Relaxed structures from a DFT study of a Si dangling bond (backed by two C and one N) near the interface of nitrided SiO2 on 4H-SiC(11-20)

They can include metastable forms and reference structures, such as a clean host or a free molecule. Learned potentials proposed many of the starting structures, and made any amorphous part.

A reaction's end (C68H5N12O61Si107, net moment 1 μB), relaxed in r2SCAN:
253
Lattice="10.6618 0 0 0 10.0772 0 0.2082 1.0451 27.3764" pbc="T T T"
C 2.751 2.085 0.529
Si 2.648 0.157 0.61
Si 8.001 0.403 0.741
Si 9.93 5.413 0.687
Si 6.183 7.825 0.723
C 6.29 9.696 0.71
Si 6.258 2.854 0.797
N 0.851 4.7 0.826
Si 4.59 5.289 0.786
Si 0.924 7.841 0.77
N 1.001 9.609 0.841
N 7.849 2.154 0.908
Si 1.111 2.964 0.916
N 6.214 4.61 0.894
N 4.612 7.045 0.898
N 9.979 7.154 0.881
C 8.926 4.674 2.119
C 3.615 9.654 2.14
Si 0.071 0.236 2.176
Si 5.364 0.277 2.211
C 10.676 2.113 2.158
Si 3.525 2.775 2.209
Si 8.905 2.777 2.183
C 3.602 4.667 2.227
Si 1.821 5.24 2.214
Si 7.155 5.288 2.205
C 1.863 7.148 2.213
C 7.192 7.175 2.156
Si 3.634 7.749 2.213
Si 8.963 7.807 2.185
C 8.955 9.702 2.159
C 5.326 2.158 2.251
Si 2.719 0.219 3.723
Si 8.065 0.256 3.74
Si 0.941 2.771 3.708
Si 9.821 5.29 3.733
C 9.823 7.19 3.746
Si 6.29 7.806 3.739
C 0.936 9.686 3.742
C 6.282 9.698 3.733
C 2.702 2.105 3.751
C 8.058 2.158 3.754
Si 6.261 2.771 3.766
C 0.925 4.659 3.763
C 6.286 4.665 3.766
Si 4.499 5.283 3.767
C 4.512 7.181 3.771
Si 0.955 7.794 3.751
Si 5.391 0.244 5.279
Si 0.06 0.251 5.284
C 0.055 2.142 5.277
C 5.382 2.138 5.296
Si 3.601 2.751 5.282
Si 8.944 2.766 5.29
C 3.603 4.644 5.293
C 8.937 4.655 5.277
Si 1.823 5.279 5.29
Si 7.164 5.286 5.295
C 1.839 7.175 5.289
C 7.173 7.182 5.279
Si 3.618 7.799 5.297
Si 8.947 7.806 5.286
C 3.613 9.684 5.275
C 8.944 9.695 5.28
C 2.716 2.137 6.829
C 8.05 2.142 6.832
Si 0.94 2.76 6.818
Si 6.273 2.765 6.827
C 0.942 4.649 6.83
C 6.274 4.654 6.832
Si 4.496 5.279 6.829
Si 9.832 5.284 6.817
C 4.503 7.175 6.834
C 9.835 7.179 6.822
Si 0.949 7.802 6.822
Si 6.279 7.803 6.817
C 0.946 9.69 6.829
C 6.277 9.691 6.818
Si 2.721 10.321 6.819
Si 8.055 10.325 6.821
C 5.381 2.141 8.36
C 10.715 2.137 8.364
Si 3.604 2.762 8.368
Si 8.939 2.761 8.369
C 3.607 4.651 8.367
C 8.94 4.651 8.36
Si 1.83 5.28 8.362
Si 7.165 5.285 8.362
C 1.839 7.176 8.357
C 7.171 7.178 8.351
Si 3.615 7.802 8.367
Si 8.947 7.801 8.356
C 3.61 9.692 8.364
C 8.945 9.69 8.362
Si 5.388 10.324 8.352
Si 10.721 10.321 8.372
C 2.713 2.138 9.918
C 8.044 2.139 9.913
Si 0.933 2.757 9.905
Si 6.267 2.766 9.893
C 0.94 4.646 9.901
C 6.274 4.655 9.902
Si 4.499 5.284 9.899
Si 9.825 5.278 9.9
C 4.511 7.181 9.907
C 9.84 7.174 9.891
Si 0.957 7.798 9.892
Si 6.288 7.804 9.886
C 0.948 9.687 9.925
C 6.28 9.692 9.884
Si 2.724 10.319 9.911
Si 8.057 10.322 9.9
C 10.706 2.132 11.445
C 5.383 2.151 11.427
C 8.925 4.644 11.448
C 3.62 4.66 11.439
Si 1.834 5.27 11.43
Si 7.152 5.289 11.438
C 1.851 7.178 11.418
C 7.18 7.186 11.418
Si 3.632 7.802 11.449
Si 8.967 7.802 11.425
C 8.942 9.694 11.444
Si 5.4 10.326 11.414
Si 8.921 2.749 11.463
Si 3.594 2.768 11.458
C 3.613 9.699 11.459
Si 10.719 10.312 11.476
C 2.667 2.147 13.043
C 8.02 2.128 13.043
Si 0.892 2.724 13.012
Si 6.252 2.774 12.981
C 0.932 4.629 12.98
C 6.267 4.664 13.019
Si 4.482 5.292 12.999
Si 9.846 5.286 12.957
C 4.555 7.175 13.017
C 9.89 7.173 12.96
Si 0.998 7.791 12.974
Si 6.321 7.8 12.975
C 6.294 9.695 12.955
Si 2.708 10.339 13.007
Si 8.071 10.301 13.011
C 0.953 9.679 13.081
N 2.015 7.109 14.244
N 10.576 2.008 14.329
N 5.226 2.146 14.261
N 3.493 4.629 14.318
N 7.324 7.142 14.279
Si 1.883 5.373 14.412
Si 8.938 7.819 14.437
N 9.011 9.582 14.352
Si 5.349 10.46 14.371
Si 8.992 2.767 14.538
Si 3.644 2.876 14.469
C 8.998 4.67 14.544
Si 7.242 5.382 14.464
Si 3.592 7.824 14.478
C 3.652 9.689 14.486
Si 10.599 10.332 14.561
H 3.142 10.044 15.391
O 6.351 10.125 15.585
O 0.918 5.156 15.733
H 8.413 2.276 15.808
O 6.467 4.931 15.813
O 9.643 7.112 15.752
Si 9.978 5.5 15.911
O 4.19 7.319 15.906
O 3.147 2.521 16.001
O 0.44 9.901 16.083
O 4.159 4.682 17.135
Si 5.742 5.048 17.232
Si 6.401 10.017 17.163
Si 3.34 3.319 17.414
O 9.53 5.044 17.404
Si 4.643 7.595 17.427
O 5.147 9.117 17.629
O 7.785 9.338 17.584
Si 0.53 9.981 17.711
O 6.42 1.407 17.79
O 5.841 6.563 17.777
O 0.375 1.452 18.127
O 1.906 3.578 18.087
O 6.41 3.998 18.258
O 1.962 9.46 18.26
O 4.223 2.501 18.514
O 3.422 7.344 18.458
O 10.088 9.147 18.578
Si 5.831 2.564 18.72
Si 0.944 2.664 19.01
Si 9.871 5.027 18.978
Si 8.53 9.279 19.007
O 0.422 6.069 19.286
Si 2.749 8.525 19.326
O 10.334 3.553 19.458
O 7.883 8.02 19.788
O 8.619 5.488 19.911
O 8.264 10.581 19.948
O 3.95 9.323 20.055
O 6.304 2.328 20.234
O 1.813 2.142 20.27
O 1.779 7.934 20.486
Si 0.653 6.811 20.708
Si 8.427 6.865 20.763
Si 7.206 1.199 20.965
O 9.895 7.41 21.224
Si 4.561 9.765 21.477
O 6.143 10.148 21.471
Si 2.349 1.826 21.741
O 3.726 1.01 21.864
O 1.039 5.724 21.857
O 7.463 6.625 22.03
O 8.068 1.953 22.121
O 1.153 1.019 22.49
O 4.306 8.556 22.519
O 2.67 3.163 22.61
O 9.706 4.106 22.641
O 7.021 4.211 22.93
Si 8.342 3.27 23.029
Si 0.188 5.178 23.121
Si 6.839 5.787 23.283
O 5.298 6.281 23.545
Si 4.926 7.858 23.835
O 10.171 6.371 23.947
O 6.379 8.504 24.061
Si 1.007 10.872 24.08
Si 2.349 3.436 24.161
O 1.241 4.601 24.206
O 1.948 9.661 24.52
O 10.131 10.708 24.462
O 8.612 2.785 24.563
O 7.691 5.975 24.66
O 1.56 2.154 24.83
O 7.537 10.516 24.972
O 3.619 3.742 25.079
Si 9.092 6.665 25.096
O 3.978 8.194 25.114
O 8.875 8.259 25.053
Si 8.866 1.316 25.192
Si 7.411 8.93 25.2
Si 2.85 9.168 25.775
H 0.719 2.987 26.083
H 10.598 4.389 26.299
O 9.582 6.078 26.538
Si 4.063 3.978 26.627
O 6.901 8.409 26.629
O 3.407 10.468 26.62
O 0.366 3.633 26.743
O 9.133 1.296 26.773
O 5.617 3.474 26.82
O 1.849 8.375 26.765
O 4.112 5.608 26.851
H 5.959 11.091 27.197

A reaction's end (C68H5N12O61Si107, net moment 1 μB), relaxed in r2SCAN:
253
Lattice="10.6618 0 0 0 10.0772 0 0.2082 1.0451 27.3764" pbc="T T T"
Si 2.645 0.177 0.619
C 2.732 2.137 0.582
Si 8.013 0.4 0.732
Si 0.968 2.886 0.679
Si 9.954 5.403 0.697
Si 6.2 7.816 0.719
C 6.3 9.689 0.713
Si 6.274 2.855 0.793
Si 4.591 5.288 0.786
Si 0.939 7.856 0.785
N 7.857 2.149 0.919
N 0.875 4.643 0.87
N 6.215 4.608 0.908
N 4.625 7.041 0.916
N 10.02 7.152 0.924
N 1.011 9.62 0.862
C 8.938 4.675 2.134
C 3.623 9.663 2.143
Si 0.08 0.252 2.185
Si 5.38 0.267 2.212
C 0.053 2.141 2.161
Si 3.592 2.751 2.219
Si 8.92 2.783 2.183
C 3.586 4.647 2.23
Si 1.822 5.28 2.216
Si 7.169 5.29 2.207
C 1.88 7.161 2.23
C 7.209 7.178 2.162
Si 3.651 7.756 2.22
Si 8.984 7.81 2.195
C 8.967 9.711 2.164
C 5.354 2.151 2.258
Si 2.723 0.225 3.724
Si 8.073 0.257 3.743
C 2.699 2.125 3.742
Si 0.924 2.762 3.745
Si 9.825 5.29 3.738
Si 6.303 7.805 3.743
C 6.291 9.697 3.739
C 8.069 2.159 3.76
Si 6.277 2.773 3.774
C 0.939 4.654 3.763
C 6.289 4.667 3.769
Si 4.499 5.281 3.773
C 4.522 7.181 3.777
C 9.833 7.191 3.763
Si 0.96 7.801 3.766
C 0.942 9.694 3.752
Si 0.063 0.247 5.294
Si 5.398 0.246 5.282
C 0.054 2.14 5.292
C 5.386 2.141 5.299
Si 3.605 2.758 5.287
Si 8.942 2.769 5.3
C 3.608 4.648 5.301
C 8.942 4.658 5.284
Si 1.83 5.281 5.298
Si 7.168 5.29 5.3
C 1.845 7.178 5.299
C 7.179 7.184 5.286
Si 3.624 7.803 5.301
Si 8.953 7.808 5.297
C 3.618 9.692 5.276
C 8.948 9.696 5.287
C 2.719 2.14 6.831
C 8.051 2.144 6.838
Si 0.943 2.764 6.831
Si 6.274 2.768 6.834
C 0.945 4.652 6.835
C 6.277 4.657 6.836
Si 4.5 5.283 6.836
Si 9.833 5.287 6.827
C 4.507 7.18 6.839
C 9.839 7.181 6.832
Si 0.954 7.804 6.832
Si 6.283 7.806 6.823
C 0.95 9.692 6.837
C 6.28 9.694 6.822
Si 2.725 10.323 6.824
Si 8.058 10.327 6.827
C 5.383 2.143 8.364
C 10.716 2.139 8.37
Si 3.607 2.765 8.374
Si 8.939 2.764 8.377
C 3.609 4.654 8.371
C 8.942 4.653 8.367
Si 1.833 5.284 8.37
Si 7.167 5.288 8.369
C 1.842 7.179 8.364
C 7.174 7.181 8.356
Si 3.618 7.805 8.373
Si 8.95 7.804 8.365
C 3.613 9.695 8.368
C 8.947 9.693 8.367
Si 5.39 10.327 8.357
Si 10.723 10.323 8.38
C 2.714 2.141 9.92
C 8.045 2.141 9.918
Si 0.934 2.76 9.912
Si 6.268 2.769 9.899
C 0.941 4.649 9.906
C 6.276 4.658 9.905
Si 4.501 5.287 9.905
Si 9.826 5.281 9.907
C 4.513 7.184 9.911
C 9.842 7.176 9.898
Si 0.958 7.8 9.9
Si 6.289 7.807 9.892
C 0.95 9.69 9.93
C 6.281 9.694 9.887
Si 2.726 10.322 9.916
Si 8.059 10.324 9.907
C 10.706 2.134 11.449
C 5.384 2.153 11.43
C 3.621 4.662 11.442
Si 1.835 5.273 11.437
Si 7.153 5.292 11.444
C 1.852 7.18 11.423
C 7.181 7.188 11.422
Si 8.968 7.805 11.433
C 8.943 9.697 11.449
Si 5.401 10.329 11.418
Si 3.594 2.77 11.462
Si 8.922 2.752 11.469
C 8.926 4.646 11.452
Si 3.633 7.805 11.454
C 3.613 9.701 11.462
Si 10.72 10.314 11.482
C 2.667 2.149 13.042
C 8.02 2.131 13.047
Si 0.892 2.727 13.017
Si 6.252 2.776 12.986
C 0.932 4.631 12.983
C 6.267 4.666 13.022
Si 4.482 5.295 13.003
Si 9.845 5.288 12.963
C 4.555 7.177 13.018
C 9.89 7.176 12.965
Si 0.997 7.794 12.98
Si 6.321 7.803 12.98
C 6.294 9.697 12.955
Si 2.707 10.342 13.01
Si 8.071 10.303 13.016
C 0.952 9.682 13.083
N 2.015 7.111 14.247
N 10.576 2.01 14.331
N 5.223 2.148 14.262
N 3.492 4.631 14.318
N 7.323 7.143 14.282
Si 1.881 5.376 14.418
Si 8.937 7.822 14.444
N 9.011 9.584 14.354
Si 5.346 10.461 14.372
Si 8.991 2.77 14.543
Si 3.641 2.878 14.471
C 8.997 4.672 14.547
Si 7.241 5.384 14.47
Si 3.592 7.825 14.481
C 3.651 9.691 14.487
Si 10.6 10.335 14.568
H 3.142 10.046 15.394
O 6.351 10.116 15.577
O 0.915 5.158 15.736
H 8.412 2.277 15.812
O 6.463 4.929 15.814
O 9.642 7.113 15.756
Si 9.974 5.5 15.918
O 4.197 7.314 15.9
O 3.133 2.521 15.994
O 0.445 9.902 16.084
O 4.151 4.676 17.127
Si 5.735 5.042 17.234
Si 6.399 10.01 17.157
Si 3.327 3.318 17.411
O 9.516 5.038 17.402
Si 4.639 7.588 17.427
O 5.145 9.11 17.622
O 7.786 9.335 17.566
Si 0.531 9.979 17.716
O 6.41 1.405 17.771
O 5.834 6.555 17.779
O 0.374 1.45 18.127
O 1.893 3.581 18.079
O 6.398 3.987 18.256
O 1.962 9.456 18.265
O 3.408 7.333 18.441
O 4.209 2.49 18.5
O 10.084 9.14 18.568
Si 5.816 2.551 18.711
Si 0.938 2.666 19.012
Si 9.858 5.024 18.981
Si 8.525 9.271 18.994
O 0.404 6.073 19.273
Si 2.742 8.508 19.327
O 10.324 3.549 19.453
O 7.869 8.011 19.763
O 8.606 5.483 19.912
O 8.255 10.575 19.927
O 3.958 9.285 20.05
O 6.277 2.303 20.222
O 1.814 2.151 20.266
O 1.771 7.918 20.483
Si 0.633 6.804 20.706
Si 8.412 6.868 20.755
Si 7.198 1.187 20.951
O 9.877 7.425 21.205
Si 4.565 9.748 21.468
O 6.149 10.124 21.462
Si 2.359 1.818 21.733
O 3.738 1.003 21.827
O 0.997 5.703 21.839
O 7.439 6.64 22.016
O 8.061 1.962 22.083
O 1.168 0.983 22.463
O 4.291 8.557 22.526
O 2.696 3.143 22.609
O 9.696 4.093 22.669
O 7.006 4.225 22.904
Si 8.316 3.269 23.016
Si 0.183 5.173 23.142
Si 6.829 5.797 23.276
O 5.281 6.28 23.549
Si 4.914 7.857 23.838
O 10.195 6.41 23.933
O 6.368 8.493 24.06
Si 0.999 10.863 24.055
Si 2.349 3.426 24.158
O 1.295 4.624 24.17
O 10.116 10.728 24.431
O 8.496 2.733 24.539
O 1.913 9.64 24.535
O 7.684 5.992 24.646
O 1.585 2.124 24.788
O 8.873 8.25 25.018
O 7.516 10.486 24.994
O 3.615 3.717 25.1
Si 9.107 6.646 25.095
O 3.98 8.219 25.126
Si 8.842 1.297 25.179
Si 7.413 8.898 25.193
H 9.604 4.422 25.3
Si 2.846 9.189 25.776
H 0.66 2.878 26.14
Si 4.05 3.992 26.632
O 9.517 6.214 26.6
O 6.905 8.384 26.632
O 3.395 10.506 26.621
O 0.334 3.581 26.719
O 9.127 1.277 26.763
O 5.603 3.474 26.842
O 1.881 8.387 26.798
O 4.118 5.621 26.85
H 5.971 11.082 27.197

A reaction's end (C68H5N12O61Si107, net moment 1 μB), relaxed in r2SCAN:
253
Lattice="10.6618 0 0 0 10.0772 0 0.2082 1.0451 27.3764" pbc="T T T"
Si 2.587 0.189 0.539
C 2.73 2.181 0.572
Si 8.002 0.398 0.732
Si 0.949 2.905 0.663
Si 9.937 5.384 0.693
Si 6.197 7.828 0.71
C 6.288 9.698 0.707
Si 6.263 2.858 0.783
Si 4.589 5.3 0.784
Si 0.923 7.809 0.788
N 7.844 2.147 0.91
N 6.21 4.612 0.9
N 0.874 4.657 0.87
N 4.625 7.048 0.906
N 9.995 7.129 0.914
N 0.984 9.555 0.912
C 0.043 2.13 2.133
C 8.927 4.666 2.13
C 3.595 9.678 2.111
Si 0.056 0.238 2.195
Si 5.355 0.272 2.198
C 5.345 2.156 2.248
Si 3.587 2.763 2.211
Si 8.907 2.776 2.171
C 3.585 4.656 2.228
Si 1.822 5.281 2.219
Si 7.159 5.29 2.203
C 1.875 7.153 2.233
C 7.198 7.178 2.156
Si 3.641 7.773 2.204
Si 8.97 7.804 2.19
C 8.946 9.705 2.168
Si 2.713 0.227 3.703
Si 8.056 0.255 3.74
C 2.691 2.128 3.729
Si 0.916 2.757 3.729
Si 9.817 5.287 3.732
Si 6.29 7.808 3.735
C 6.273 9.7 3.73
C 8.06 2.157 3.752
Si 6.268 2.774 3.766
C 0.931 4.649 3.757
C 6.28 4.669 3.764
Si 4.492 5.288 3.768
C 4.511 7.189 3.767
C 9.825 7.189 3.757
Si 0.953 7.8 3.762
C 0.931 9.694 3.754
Si 0.053 0.246 5.292
Si 5.386 0.246 5.275
C 0.045 2.14 5.281
C 5.377 2.142 5.292
Si 3.596 2.759 5.278
Si 8.934 2.768 5.292
C 3.6 4.65 5.295
C 8.934 4.657 5.279
Si 1.822 5.28 5.292
Si 7.16 5.291 5.294
C 1.837 7.177 5.295
C 7.169 7.185 5.279
Si 3.615 7.807 5.292
Si 8.944 7.807 5.291
C 3.606 9.695 5.265
C 8.937 9.695 5.283
C 2.712 2.14 6.824
C 8.044 2.144 6.832
Si 0.936 2.764 6.822
Si 6.266 2.768 6.827
C 0.937 4.652 6.83
C 6.27 4.657 6.831
Si 4.492 5.284 6.83
Si 9.826 5.287 6.821
C 4.499 7.181 6.832
C 9.831 7.181 6.827
Si 0.946 7.803 6.827
Si 6.275 7.807 6.817
C 0.942 9.692 6.834
C 6.271 9.695 6.816
Si 2.717 10.324 6.816
Si 8.049 10.326 6.823
C 5.377 2.144 8.359
C 10.71 2.139 8.364
Si 3.601 2.765 8.368
Si 8.933 2.764 8.371
C 3.603 4.654 8.366
C 8.935 4.653 8.362
Si 1.827 5.284 8.364
Si 7.161 5.288 8.364
C 1.836 7.179 8.359
C 7.167 7.181 8.351
Si 3.611 7.805 8.368
Si 8.943 7.804 8.36
C 3.606 9.695 8.362
C 8.94 9.693 8.363
Si 5.383 10.326 8.352
Si 10.716 10.323 8.376
C 2.709 2.141 9.916
C 8.04 2.141 9.914
Si 0.93 2.759 9.907
Si 6.263 2.769 9.894
C 0.936 4.648 9.901
C 6.27 4.657 9.902
Si 4.496 5.287 9.9
Si 9.821 5.28 9.903
C 4.507 7.184 9.907
C 9.837 7.176 9.893
Si 0.953 7.8 9.895
Si 6.284 7.806 9.888
C 0.944 9.689 9.926
C 6.275 9.694 9.884
Si 2.72 10.322 9.911
Si 8.053 10.324 9.903
C 10.702 2.134 11.445
C 5.38 2.153 11.427
C 8.922 4.645 11.449
C 3.617 4.662 11.438
Si 1.831 5.272 11.432
Si 7.149 5.291 11.44
C 1.848 7.179 11.418
C 7.176 7.187 11.419
Si 8.963 7.804 11.428
C 8.938 9.696 11.445
Si 5.397 10.328 11.416
Si 3.591 2.77 11.458
Si 8.918 2.751 11.465
Si 3.629 7.804 11.451
C 3.609 9.701 11.458
Si 10.716 10.313 11.478
C 2.665 2.148 13.042
C 8.018 2.13 13.044
Si 0.889 2.725 13.014
Si 6.25 2.775 12.983
C 0.93 4.629 12.98
C 6.264 4.665 13.02
Si 4.48 5.294 13
Si 9.843 5.287 12.96
C 4.552 7.177 13.018
C 9.887 7.175 12.961
Si 0.994 7.792 12.975
Si 6.318 7.802 12.977
C 6.292 9.697 12.955
Si 2.705 10.341 13.008
Si 8.069 10.302 13.013
C 0.95 9.681 13.079
N 2.013 7.11 14.242
N 10.574 2.007 14.33
N 5.224 2.146 14.261
N 3.491 4.629 14.316
N 7.321 7.142 14.279
Si 1.881 5.374 14.413
Si 8.935 7.821 14.44
N 9.009 9.583 14.352
Si 5.347 10.46 14.374
Si 8.99 2.768 14.541
Si 3.643 2.877 14.47
C 8.997 4.671 14.548
Si 7.24 5.383 14.467
Si 3.588 7.825 14.482
C 3.649 9.69 14.486
Si 10.599 10.331 14.564
H 3.139 10.046 15.391
O 6.348 10.117 15.586
O 0.917 5.158 15.732
H 8.41 2.275 15.809
O 6.464 4.929 15.813
O 9.641 7.113 15.752
Si 9.977 5.502 15.917
O 4.182 7.32 15.908
O 3.146 2.52 15.999
O 0.447 9.887 16.077
O 4.156 4.682 17.131
Si 5.74 5.047 17.233
Si 6.395 10.013 17.167
Si 3.336 3.32 17.413
O 9.538 5.052 17.41
Si 4.637 7.593 17.432
O 5.136 9.117 17.63
O 7.774 9.329 17.59
Si 0.533 9.967 17.709
O 6.414 1.408 17.781
O 5.84 6.563 17.772
O 0.382 1.443 18.105
O 1.897 3.579 18.073
O 6.407 3.996 18.257
O 1.958 9.439 18.269
O 4.219 2.502 18.511
O 3.423 7.332 18.465
O 10.084 9.139 18.568
Si 5.828 2.561 18.72
Si 0.942 2.654 18.996
Si 9.873 5.014 18.989
Si 8.531 9.275 19.009
O 0.434 6.036 19.318
Si 2.744 8.508 19.341
O 10.324 3.529 19.445
O 7.897 8.015 19.797
O 8.618 5.481 19.91
O 8.272 10.583 19.942
O 3.942 9.311 20.066
O 1.824 2.131 20.241
O 6.303 2.318 20.229
O 1.784 7.907 20.502
Si 0.663 6.782 20.741
Si 8.434 6.854 20.771
Si 7.21 1.193 20.963
O 9.902 7.386 21.243
Si 4.569 9.77 21.478
O 6.157 10.127 21.455
Si 2.372 1.826 21.713
O 3.771 1.045 21.837
O 1.048 5.705 21.901
O 7.464 6.618 22.032
O 8.058 1.95 22.122
O 1.204 0.943 22.428
O 2.672 3.195 22.548
O 4.299 8.58 22.539
O 9.678 4.109 22.619
O 7.003 4.207 22.938
Si 8.327 3.266 23.035
Si 0.175 5.139 23.143
Si 6.839 5.786 23.288
O 5.302 6.292 23.541
Si 4.933 7.865 23.84
O 10.193 6.33 23.995
Si 1.066 10.814 24.027
Si 2.383 3.392 24.125
O 6.377 8.527 24.066
O 1.194 4.484 24.224
O 10.188 10.761 24.447
O 1.915 9.547 24.518
O 8.608 2.796 24.567
O 1.783 2.018 24.706
O 7.69 5.98 24.663
O 7.589 10.529 24.948
O 8.888 8.262 25.005
O 3.617 3.792 25.068
Si 9.091 6.665 25.112
O 3.99 8.165 25.131
Si 8.918 1.338 25.192
Si 7.438 8.948 25.18
Si 2.85 9.129 25.775
H 0.428 4.084 25.912
Si 4.045 4.024 26.616
O 9.526 6.155 26.582
O 6.933 8.431 26.62
O 3.437 10.415 26.631
H 1.574 1.718 26.721
O 0.256 3.597 26.73
O 9.139 1.259 26.782
O 5.593 3.491 26.825
O 4.116 5.65 26.841
O 1.861 8.349 26.795
H 5.96 11.085 27.19
